Relaxed surfaces of Cu3AsTe4 (P-43m)

Miller indices refer to the conventional cell with roughly a = 6.0 Å. A slab's termination, or an adsorbate's site, needn't be the most stable one. Unless it was free, the lattice is the bulk crystal's, which may come from another functional.

A (111) slab (3 As, 9 Cu and 12 Te atoms), relaxed in RPBE with the first 12 atoms held:
24
Lattice="8.6271 0 0 4.3135 7.4713 0 0 0 22.2267" pbc="T T F"
As 8.627 4.981 5.657
Cu 2.16 1.247 6.31
Cu 6.467 1.247 6.31
Cu 4.314 4.977 6.31
Te 0 0 6.52
Te 6.477 3.74 6.769
Te 10.777 3.74 6.769
Te 8.627 7.463 6.769
As 0 0 9.402
Cu 4.314 0 9.402
Cu 2.157 3.736 9.402
Cu 6.47 3.736 9.402
Te 4.314 2.49 10.156
Te 8.627 2.588 10.349
Te 6.555 6.177 10.349
Te 10.699 6.177 10.349
As 4.314 2.49 12.898
Cu 8.627 2.423 12.98
Cu 6.411 6.26 12.98
Cu 10.843 6.26 12.98
Te 8.627 4.981 13.367
Te 2.123 1.226 13.927
Te 6.504 1.226 13.927
Te 4.314 5.02 13.927

A (111) slab with H added as an adsorbate (3 As, 9 Cu, 1 H and 12 Te atoms), relaxed in RPBE with the first 12 atoms held:
25
Lattice="8.6271 0 0 4.3135 7.4713 0 0 0 22.2267" pbc="T T F"
As 8.627 4.981 5.657
Cu 2.16 1.247 6.31
Cu 6.467 1.247 6.31
Cu 4.314 4.977 6.31
Te 0 0 6.52
Te 6.477 3.74 6.769
Te 10.777 3.74 6.769
Te 8.627 7.463 6.769
As 0 0 9.402
Cu 4.314 0 9.402
Cu 2.157 3.736 9.402
Cu 6.47 3.736 9.402
Te 4.314 2.49 10.179
Te 8.627 2.571 10.336
Te 6.54 6.186 10.336
Te 10.714 6.186 10.336
As 4.314 2.49 12.925
Cu 8.627 2.379 12.97
Cu 6.374 6.282 12.97
Cu 10.88 6.282 12.97
Te 8.627 4.981 13.522
Te 2.116 1.221 13.946
Te 6.511 1.221 13.946
Te 4.314 5.028 13.946
H 8.627 4.981 15.205

A (111) slab with H added as an adsorbate (3 As, 9 Cu, 1 H and 12 Te atoms), relaxed in RPBE with the first 12 atoms held:
25
Lattice="8.6271 0 0 4.3135 7.4713 0 0 0 22.2267" pbc="T T F"
As 8.627 4.981 5.657
Cu 2.16 1.247 6.31
Cu 6.467 1.247 6.31
Cu 4.314 4.977 6.31
Te 0 0 6.52
Te 6.477 3.74 6.769
Te 10.777 3.74 6.769
Te 8.627 7.463 6.769
As 0 0 9.402
Cu 4.314 0 9.402
Cu 2.157 3.736 9.402
Cu 6.47 3.736 9.402
Te 4.315 2.491 10.163
Te 10.718 6.188 10.272
Te 8.618 2.586 10.363
Te 6.548 6.171 10.363
Cu 11.224 6.48 12.78
As 4.241 2.448 12.898
Cu 8.517 2.346 12.974
Cu 6.29 6.203 12.974
H 9.629 5.559 13.107
Te 8.266 4.772 13.841
Te 2.051 1.184 13.879
Te 6.41 1.197 14.003
Te 4.242 4.953 14.003

A (111) slab with H added as an adsorbate (3 As, 9 Cu, 1 H and 12 Te atoms), relaxed in RPBE with the first 12 atoms held:
25
Lattice="8.6271 0 0 4.3135 7.4713 0 0 0 22.2267" pbc="T T F"
Te 2.117 1.222 5.821
Te 6.51 1.222 5.821
Te 4.314 5.026 5.821
Te 8.627 4.981 6.379
Cu 8.627 2.425 6.775
As 4.314 2.49 6.836
Cu 6.414 6.259 6.775
Cu 10.84 6.259 6.775
Te 8.627 2.61 9.402
Te 6.574 6.166 9.402
Te 10.68 6.166 9.402
Te 4.314 2.49 9.571
As 0 0 10.331
Cu 4.314 0.003 10.343
Cu 2.159 3.734 10.343
Cu 6.468 3.734 10.343
Te 4.314 0.02 12.988
Te 2.174 3.726 12.988
Te 6.453 3.726 12.988
Cu 2.153 1.243 13.67
Cu 6.474 1.243 13.67
Cu 4.314 4.985 13.67
As 8.627 4.981 14.073
Te 0 0 14.358
H 0 0 16.043

A (111) slab with CO added as an adsorbate (3 As, 1 C, 9 Cu, 1 O and 12 Te atoms), relaxed in RPBE with the first 12 atoms held:
26
Lattice="8.6271 0 0 4.3135 7.4713 0 0 0 22.2267" pbc="T T F"
Te 2.117 1.222 5.821
Te 6.51 1.222 5.821
Te 4.314 5.026 5.821
Te 8.627 4.981 6.379
Cu 8.627 2.425 6.775
As 4.314 2.49 6.836
Cu 6.414 6.259 6.775
Cu 10.84 6.259 6.775
Te 8.627 2.61 9.402
Te 6.574 6.166 9.402
Te 10.68 6.166 9.402
Te 4.314 2.49 9.571
Cu 6.483 3.745 10.318
Cu 10.771 3.745 10.318
Cu 8.627 7.447 10.348
As 4.314 7.452 10.395
Te 4.314 0.012 12.98
Te 2.204 3.799 12.951
Te 6.423 3.799 12.951
Te 4.314 7.421 13.199
Cu 2.13 1.295 13.352
Cu 6.497 1.295 13.352
As 8.627 4.967 14.044
Cu 4.314 4.966 14.123
C 4.314 4.869 15.98
O 4.314 4.811 17.129

A (111) slab with CO added as an adsorbate (3 As, 1 C, 9 Cu, 1 O and 12 Te atoms), relaxed in RPBE with the first 12 atoms held:
26
Lattice="8.6271 0 0 4.3135 7.4713 0 0 0 22.2267" pbc="T T F"
As 8.627 4.981 5.657
Cu 2.16 1.247 6.31
Cu 6.467 1.247 6.31
Cu 4.314 4.977 6.31
Te 0 0 6.52
Te 6.477 3.74 6.769
Te 10.777 3.74 6.769
Te 8.627 7.463 6.769
As 0 0 9.402
Cu 4.314 0 9.402
Cu 2.157 3.736 9.402
Cu 6.47 3.736 9.402
Te 4.309 2.493 10.159
Te 8.596 2.517 10.266
Te 10.744 6.24 10.268
Te 6.805 6.033 10.594
Cu 8.427 2.496 12.899
Cu 10.675 6.403 12.901
As 4.15 2.599 12.961
Te 8.27 5.188 12.989
Te 6.34 1.325 13.956
Te 1.898 1.474 14.036
Te 3.985 5.105 14.046
Cu 6.378 6.29 14.459
C 6.704 6.083 16.302
O 6.914 5.952 17.422

A (111) slab (3 As, 9 Cu and 12 Te atoms), relaxed in RPBE with the first 12 atoms held:
24
Lattice="8.6271 0 0 4.3135 7.4713 0 0 0 22.2267" pbc="T T F"
Te 2.117 1.222 5.821
Te 6.51 1.222 5.821
Te 4.314 5.026 5.821
Te 8.627 4.981 6.379
Cu 8.627 2.425 6.775
As 4.314 2.49 6.836
Cu 6.414 6.259 6.775
Cu 10.84 6.259 6.775
Te 8.627 2.61 9.402
Te 6.574 6.166 9.402
Te 10.68 6.166 9.402
Te 4.314 2.49 9.571
Cu 6.486 3.745 10.315
Cu 10.768 3.745 10.315
Cu 8.627 7.453 10.314
As 0 0 10.399
Te 6.482 3.741 12.951
Te 10.772 3.741 12.951
Te 8.627 7.454 12.95
Te 0 -0.001 13.278
Cu 2.167 1.249 13.424
Cu 6.46 1.249 13.424
Cu 4.314 4.97 13.426
As 8.627 4.977 14.077
